Relaxed structures: C2/c Bi2Se3O10(11-1) on P42/mnm TiO2(100)

1 cell of Bi2Se3O10(11-1) on 6 of TiO2(100), with [1-10] along [001]; the film is strained by +2.3% and −0.2% in the plane and +0.1% along its normal. The learned potential PET-MAD placed the film on the substrate, for up to three pairs of terminations. DFT then relaxed up to 6 Å on each side of the interface, with the rest of the substrate held and the rest of the film rigid, and the same atoms of each slab alone.

The strained slab of C2/c Bi2Se3O10(11-1) alone (16 Bi, 80 O and 24 Se atoms), relaxed in r2SCAN+rVV10:
120
Lattice="-8.8722 0 0 -2.9574 -9.175 0 0 0 38.4" pbc="T T F"
O -4.578 -8.541 7.645
O -10.934 -8.341 8.715
O -8.631 -6.749 8.906
Se -3.705 -8.474 8.984
Bi -8.659 -9.053 9.125
Se -7.088 -6.432 9.591
O -3.833 -4.237 9.684
O -4.152 -1.591 9.696
O -4.051 -7.066 9.852
O -1.001 -0.574 10.012
O -6.943 -8.071 10.152
Bi -2.275 -5.628 10.153
O -1.173 -3.608 10.323
Se -4.582 -2.975 10.591
O -7.486 -5.503 10.947
O -6.46 -0.492 11.021
Se -8.921 -3.135 11.47
Bi -2.529 -0.634 11.815
O -3.548 -2.68 11.924
O -9.426 -7.261 12.085
O -3.167 -5.597 12.16
O -5.614 -6.856 12.445
O -0.827 -1.905 12.363
Se -9.519 -8.899 12.565
O -9.255 -4.348 12.689
O -3.437 -8.266 12.755
O -6.326 -3.814 12.907
Se -4.073 -6.781 12.978
Bi -7.832 -5.962 13.124
O -7.888 -9.105 13.16
O -2.511 -0.922 14.17
Bi -2.462 -4.063 14.339
Se -6.187 -3.252 14.444
O -3.956 -6.189 14.504
O -6.796 -1.735 14.694
O -9.805 -5.653 14.85
O -4.625 -3.059 14.948
Se -0.944 -1.033 14.948
O -9.482 -8.183 15.107
O -6.949 -4.435 15.319
O -0.991 -2.687 15.398
O -6.78 -7.406 15.543
Bi -4.766 -0.321 15.457
Se -10.251 -6.933 15.972
O -1.365 -0.175 16.359
O -2.828 -4.596 16.469
Se -5.757 -7.015 16.848
O -9.224 -6.544 17.274
Bi -8.285 -4.452 17.367
O -3.195 -2.085 17.426
O -6.098 -0.347 17.506
O -6.531 -5.766 17.71
Se -3.242 -3.738 17.881
O -8.419 -1.717 17.89
O -6.201 -8.296 17.971
O -6.25 -3.048 18.132
O -3.161 -7.767 18.325
Se -6.855 -1.529 18.386
Bi -1.72 -0.714 18.489
O -1.672 -3.847 18.655
O -8.233 -4.877 19.6
Bi -8.184 -8.018 19.769
Se -3.037 -7.207 19.874
O -6.721 -0.969 19.934
O -3.646 -5.689 20.124
O -3.698 -0.432 20.28
O -10.347 -7.014 20.378
Se -6.666 -4.987 20.378
O -3.374 -2.963 20.537
O -3.799 -8.39 20.748
O -6.713 -6.641 20.828
Bi -1.616 -4.276 20.887
O -9.545 -2.185 20.973
Se -4.143 -1.713 21.402
O -7.087 -4.13 21.789
O -8.55 -8.551 21.899
Se -8.521 -1.795 22.278
O -3.116 -1.324 22.704
Bi -5.135 -8.407 22.797
O -8.917 -6.04 22.856
O -2.947 -4.302 22.936
O -0.423 -0.546 23.14
Se -8.964 -7.692 23.311
O -5.269 -5.672 23.32
O -8.965 -3.076 23.401
O -3.1 -7.003 23.562
Se -3.704 -5.484 23.816
O -5.926 -2.547 23.755
Bi -7.441 -4.668 23.919
O -7.394 -7.802 24.085
O -5.031 -8.851 25.006
Bi -2.077 -2.789 25.153
Se -5.804 -1.959 25.284
O -3.569 -4.929 25.356
O -6.455 -0.48 25.518
O -9.5 -4.418 25.567
Se -3.426 -8.984 25.694
O -4.26 -1.855 25.827
O -9.028 -6.869 26.018
O -6.654 -3.141 26.151
O -0.55 -1.433 26.198
Bi -7.287 -8.161 26.43
O -6.299 -6.184 26.602
Se -9.821 -5.592 26.826
O -3.825 -8.097 27.114
O -2.393 -3.252 27.331
Se -5.2 -5.718 27.847
O -8.731 -5.067 27.988
Bi -7.592 -3.1 28.169
O -2.826 -0.691 28.225
O -7.837 -0.296 28.369
O -8.406 -8.217 28.511
O -6.041 -4.482 28.691
Se -2.651 -2.35 28.744
O -5.764 -1.721 28.919
O -5.387 -6.974 28.974
Bi -4.04 -8.828 29.115
Se -6.384 -0.197 29.227
O -1.077 -2.112 29.355
O -9.64 -9.061 30.774

The interface (16 Bi, 176 O, 24 Se and 48 Ti atoms), relaxed in r2SCAN+rVV10:
264
Lattice="-8.8722 0 0 -2.9574 -9.175 0 0 0 56" pbc="T T F"
O -8.874 -7.46 7.184
O -5.917 -7.46 7.184
O -2.959 -7.46 7.184
O -8.874 -2.873 7.184
O -5.917 -2.873 7.184
O -2.959 -2.873 7.184
Ti -10.354 -6.964 8.159
Ti -7.397 -6.964 8.159
Ti -4.44 -6.964 8.159
Ti -7.397 -2.377 8.159
Ti -4.44 -2.377 8.159
Ti -1.482 -2.377 8.159
O -8.87 -5.762 8.941
O -5.912 -5.762 8.941
O -2.955 -5.762 8.941
O -8.87 -1.175 8.941
O -5.912 -1.175 8.941
O -2.955 -1.175 8.941
O -10.35 -8.17 9.527
O -7.392 -8.17 9.527
O -4.435 -8.17 9.527
O -7.393 -3.583 9.527
O -4.435 -3.583 9.527
O -1.478 -3.583 9.527
Ti -8.882 -4.62 10.401
Ti -5.925 -4.62 10.401
Ti -2.967 -4.62 10.401
Ti -5.924 -0.033 10.401
Ti -2.967 -0.033 10.401
Ti -0.01 -0.033 10.401
O -10.352 -5.435 11.295
O -7.394 -5.435 11.295
O -4.437 -5.435 11.295
O -7.394 -0.848 11.295
O -4.437 -0.848 11.295
O -1.479 -0.848 11.295
O -8.872 -7.725 11.809
O -5.914 -7.725 11.809
O -2.957 -7.725 11.809
O -8.872 -3.138 11.809
O -5.914 -3.138 11.809
O -2.957 -3.138 11.809
Ti -10.351 -6.881 12.714
Ti -7.394 -6.881 12.714
Ti -4.436 -6.881 12.714
Ti -7.394 -2.294 12.714
Ti -4.436 -2.294 12.714
Ti -1.479 -2.294 12.714
O -8.872 -5.983 13.612
O -5.915 -5.983 13.612
O -2.957 -5.983 13.612
O -8.872 -1.396 13.612
O -5.915 -1.396 13.612
O -2.957 -1.396 13.612
O -10.351 -8.277 14.11
O -7.394 -8.277 14.11
O -4.436 -8.277 14.11
O -7.394 -3.689 14.11
O -4.436 -3.689 14.11
O -1.479 -3.689 14.11
Ti -8.872 -4.588 15.008
Ti -5.915 -4.588 15.008
Ti -2.957 -4.588 15.008
Ti -5.915 0 15.008
Ti -2.957 0 15.008
Ti 0 0 15.008
O -10.351 -5.485 15.906
O -7.394 -5.485 15.906
O -4.436 -5.485 15.906
O -7.394 -0.898 15.906
O -4.436 -0.898 15.906
O -1.479 -0.898 15.906
O -8.872 -7.779 16.404
O -5.915 -7.779 16.404
O -2.957 -7.779 16.404
O -8.872 -3.192 16.404
O -5.915 -3.192 16.404
O -2.957 -3.192 16.404
Ti -10.351 -6.881 17.302
Ti -7.394 -6.881 17.302
Ti -4.436 -6.881 17.302
Ti -7.394 -2.294 17.302
Ti -4.436 -2.294 17.302
Ti -1.479 -2.294 17.302
O -8.872 -5.983 18.2
O -5.915 -5.983 18.2
O -2.957 -5.983 18.2
O -8.872 -1.396 18.2
O -5.915 -1.396 18.2
O -2.957 -1.396 18.2
O -10.351 -8.277 18.697
O -7.394 -8.277 18.697
O -4.436 -8.277 18.697
O -7.394 -3.689 18.697
O -4.436 -3.689 18.697
O -1.479 -3.689 18.697
Ti -8.872 -4.588 19.595
Ti -5.915 -4.588 19.595
Ti -2.957 -4.588 19.595
Ti -5.915 0 19.595
Ti -2.957 0 19.595
Ti 0 0 19.595
O -10.349 -5.462 20.484
O -7.398 -5.451 20.486
O -4.431 -5.447 20.503
O -7.395 -0.857 20.507
O -4.435 -0.877 20.481
O -1.48 -0.857 20.502
O -2.981 -7.756 21.009
O -8.85 -7.75 20.995
O -5.905 -7.737 21.027
O -5.95 -3.177 21.007
O -2.922 -3.162 20.99
O -8.879 -3.148 21.027
Ti -10.344 -6.974 21.818
Ti -4.433 -2.417 21.835
Ti -4.473 -6.853 21.946
Ti -7.338 -6.815 21.925
Ti -1.445 -2.286 21.949
Ti -7.434 -2.311 21.957
O -8.892 -5.898 22.738
O -3 -1.31 22.747
O -5.886 -5.871 22.773
O -2.938 -5.939 22.776
O -8.863 -1.28 22.837
O -5.901 -1.345 22.768
O -10.349 -8.116 23.329
O -7.414 -8.108 23.304
O -4.379 -3.553 23.29
O -1.482 -3.51 23.347
O -4.471 -8.11 23.426
O -7.423 -3.521 23.373
Ti -5.922 -0.038 23.989
Ti -8.823 -4.731 24.134
Ti -2.897 -4.704 24.102
Ti -2.989 -0.109 24.082
Ti -3.04 -9.168 24.318
Ti -5.882 -4.526 24.371
O -7.354 -5.417 24.99
O -10.307 -5.207 25.125
O -1.558 -0.8 25.056
O -4.338 -5.127 25.183
O -7.32 -0.494 25.219
O -4.485 -0.482 25.157
O -6.014 -3.024 25.648
O -3.156 -7.899 26.008
Se -4.809 -2.492 26.693
Se -4.363 -8.117 27.199
Bi -9.866 -8.64 27.323
O -8.128 -4.402 27.405
O -7.876 -7.238 27.514
O -5.692 -1.384 27.649
O -4.708 -6.551 27.666
O -4.936 -3.738 27.951
O -10.124 -6.185 28.093
Se -8.489 -5.813 28.123
O -2.119 -2.885 28.142
O -3.199 -8.625 28.425
Bi -3.416 -5.118 28.745
Bi -6.792 -3.375 29.572
O -6.861 -0.053 29.564
O -7.973 -5.596 29.69
Se -1.725 -2.425 29.66
O -8.972 -2.271 29.921
O -2.301 -0.954 30.124
O -5.169 -4.867 30.272
Se -5.274 -0.286 30.258
O -4.917 -7.425 30.403
O -2.353 -3.646 30.61
Bi -3.227 -8.813 30.732
O -5.331 -1.932 30.676
O -2.314 -6.668 30.905
Se -5.707 -6.228 31.299
O -8.545 -8.628 31.704
O -7.205 -3.859 31.761
Se -10.083 -6.307 32.157
O -4.678 -5.836 32.583
Bi -3.739 -3.744 32.675
O -7.521 -1.377 32.735
O -4.509 -8.814 32.815
O -1.985 -5.058 33.018
Se -7.569 -3.03 33.19
O -3.874 -1.009 33.199
O -10.527 -7.588 33.279
O -1.704 -2.34 33.441
O -7.488 -7.059 33.634
Se -2.309 -0.822 33.694
Bi -6.046 -0.006 33.798
O -5.998 -3.139 33.963
O -3.687 -4.169 34.908
Bi -3.638 -7.31 35.078
Se -7.363 -6.499 35.182
O -2.175 -0.261 35.243
O -7.973 -4.981 35.432
O -10.981 -8.899 35.589
O -5.801 -6.306 35.687
Se -2.12 -4.279 35.687
O -7.7 -2.255 35.845
O -8.125 -7.682 36.057
O -2.167 -5.933 36.136
Bi -5.942 -3.568 36.196
O -4.999 -1.478 36.282
Se -8.469 -1.005 36.711
O -2.541 -3.422 37.098
O -4.004 -7.843 37.208
Se -3.975 -1.087 37.587
O -7.442 -0.616 38.013
Bi -9.461 -7.699 38.105
O -4.371 -5.332 38.165
O -7.274 -3.594 38.245
O -7.707 -9.013 38.448
Se -4.418 -6.984 38.62
O -9.596 -4.964 38.629
O -4.419 -2.368 38.709
O -7.426 -6.295 38.871
Se -8.031 -4.776 39.124
O -1.38 -1.839 39.064
Bi -2.896 -3.96 39.228
O -2.848 -7.094 39.393
O -9.409 -8.124 40.339
Bi -6.403 -2.09 40.508
Se -1.256 -1.278 40.612
O -7.897 -4.216 40.673
O -4.822 -8.936 40.862
O -4.874 -3.679 41.019
Se -7.843 -8.234 41.117
O -8.566 -1.086 41.117
O -4.55 -6.209 41.275
O -2.018 -2.462 41.487
Bi -2.792 -7.523 41.626
O -4.932 -0.713 41.566
O -1.849 -5.432 41.712
Se -5.319 -4.96 42.141
O -8.239 -7.428 42.551
O -6.851 -2.664 42.615
Se -9.68 -5.046 42.99
O -4.216 -4.601 43.392
Bi -3.302 -2.45 43.537
O -4.239 -7.635 43.668
O -6.99 -0.234 43.69
O -1.589 -3.837 43.889
O -10.234 -6.367 44.05
Se -7.158 -1.88 44.078
O -6.527 -9.029 44.328
O -1.314 -1.098 44.361
O -7.248 -5.609 44.634
Se -4.922 -8.787 44.663
Bi -8.698 -7.897 44.823
O -5.586 -2.256 44.773
Bi -3.199 -6.088 45.531
O -3.355 -2.804 45.762
O -4.696 -8.173 46.167
O -10.701 -7.677 46.172
Se -6.98 -5.255 46.22
O -5.316 -5.018 46.498
O -7.483 -3.7 46.602
O -6.373 -0.537 46.681
O -2.052 -4.828 46.92
Bi -5.369 -2.602 46.941
Se -2.1 -3.127 47.031
O -7.639 -6.438 47.099
Se -10.773 -8.99 47.418
O -3.14 -2.785 48.265
O -10.307 -8.306 48.795

The strained slab of C2/c Bi2Se3O10(11-1) alone (16 Bi, 80 O and 24 Se atoms), relaxed in r2SCAN+rVV10:
120
Lattice="-8.8722 0 0 -2.9574 -9.175 0 0 0 38.4" pbc="T T F"
O -5.148 -2.957 7.565
O -3.299 -8.336 8.084
Se -4.689 -2.273 8.937
Se -4.404 -8.117 9.29
O -7.761 -4.799 9.317
Bi -10.031 -8.644 9.419
O -4.543 -6.437 9.486
O -6.155 -1.608 9.691
O -7.881 -7.551 9.759
O -10.067 -6.264 9.872
Se -8.406 -6.016 10.164
O -4.729 -3.604 10.176
O -1.867 -3.064 10.187
O -3.174 -8.462 10.58
Bi -3.347 -5.162 10.832
Bi -6.715 -3.361 11.514
O -9.822 -9.015 11.595
Se -1.623 -2.462 11.688
O -8.158 -5.687 11.758
O -8.889 -2.224 12.011
O -2.268 -0.979 12.011
O -5.156 -4.893 12.308
Se -5.285 -0.211 12.274
O -4.95 -7.434 12.461
O -2.301 -3.618 12.681
O -5.445 -1.861 12.651
Bi -3.232 -8.799 12.806
O -2.316 -6.657 12.958
Se -5.72 -6.212 13.355
O -8.526 -8.604 13.744
O -7.18 -3.836 13.813
Se -10.079 -6.303 14.207
O -4.674 -5.832 14.633
Bi -3.735 -3.74 14.726
O -7.517 -1.373 14.785
O -4.505 -8.81 14.865
O -1.981 -5.055 15.069
Se -7.564 -3.026 15.24
O -3.869 -1.005 15.249
O -10.523 -7.585 15.329
O -1.7 -2.336 15.491
O -7.484 -7.056 15.684
Se -2.305 -0.818 15.745
Bi -6.042 -0.002 15.848
O -5.994 -3.135 16.014
O -3.683 -4.165 16.959
Bi -3.634 -7.306 17.128
Se -7.359 -6.495 17.233
O -2.171 -0.257 17.293
O -7.968 -4.978 17.483
O -10.977 -8.896 17.639
O -5.797 -6.303 17.737
Se -2.116 -4.276 17.737
O -7.696 -2.251 17.895
O -8.121 -7.678 18.107
O -2.163 -5.93 18.186
Bi -5.938 -3.564 18.246
O -4.995 -1.474 18.332
Se -8.465 -1.002 18.761
O -2.537 -3.418 19.148
O -4 -7.839 19.258
Se -3.971 -1.083 19.637
O -7.438 -0.612 20.063
Bi -9.457 -7.695 20.156
O -4.367 -5.328 20.215
O -7.27 -3.59 20.295
O -7.703 -9.009 20.499
Se -4.414 -6.981 20.67
O -9.591 -4.96 20.679
O -4.415 -2.365 20.759
O -7.422 -6.291 20.921
O -1.376 -1.835 21.114
Se -8.027 -4.772 21.174
Bi -2.892 -3.957 21.278
O -2.844 -7.09 21.444
O -9.405 -8.12 22.389
Bi -6.399 -2.086 22.558
O -7.893 -4.212 22.723
Se -1.252 -1.275 22.663
O -4.818 -8.932 22.913
O -4.87 -3.675 23.069
Se -7.838 -8.231 23.167
O -8.562 -1.082 23.167
O -4.546 -6.206 23.325
O -2.014 -2.458 23.537
O -4.928 -0.71 23.616
Bi -2.788 -7.519 23.676
O -1.845 -5.428 23.762
Se -5.315 -4.956 24.191
O -8.235 -7.425 24.602
O -6.847 -2.66 24.665
Se -9.675 -5.042 25.041
O -4.212 -4.597 25.442
Bi -3.298 -2.446 25.587
O -4.235 -7.631 25.718
O -6.986 -0.23 25.741
O -1.585 -3.833 25.939
O -10.23 -6.363 26.101
Se -7.154 -1.876 26.128
O -6.523 -9.025 26.378
O -1.31 -1.094 26.412
Se -4.918 -8.783 26.713
O -7.244 -5.605 26.684
O -5.582 -2.252 26.823
Bi -8.694 -7.893 26.874
Bi -3.195 -6.085 27.581
O -3.351 -2.8 27.813
O -4.692 -8.17 28.218
O -10.697 -7.673 28.222
Se -6.976 -5.251 28.271
O -5.312 -5.014 28.548
O -7.479 -3.696 28.652
O -6.369 -0.534 28.732
O -2.047 -4.824 28.97
Bi -5.365 -2.598 28.991
O -7.635 -6.434 29.149
Se -2.096 -3.124 29.081
Se -10.769 -8.987 29.468
O -3.136 -2.781 30.315
O -10.303 -8.303 30.846
